Relaxed point defects in LaPd3 (Pm-3m)

Each is one defect in a periodic cell, named by the atoms that it adds and removes. Nearby atoms may have rearranged, and its site needn't be the most stable one. Unless it was free, the lattice is the bulk crystal's, which may come from another functional.

One interstitial H atom (HLa2Pd6), relaxed in r2SCAN with the lattice free:
9
Lattice="-4.2415 -4.2415 -0.0071 0 4.2344 -4.2344 4.2344 -4.2344 0" pbc="T T T"
Pd 1.951 -2.281 -4.2
La 4.055 -0.178 -4.152
La -0.177 -0.175 -4.149
Pd 1.946 1.948 -4.124
H 1.431 -2.802 -2.542
Pd 1.951 -4.459 -2.021
Pd -0.227 -2.281 -2.021
Pd 4.083 -2.287 -2.027
Pd 1.946 -0.15 -2.027
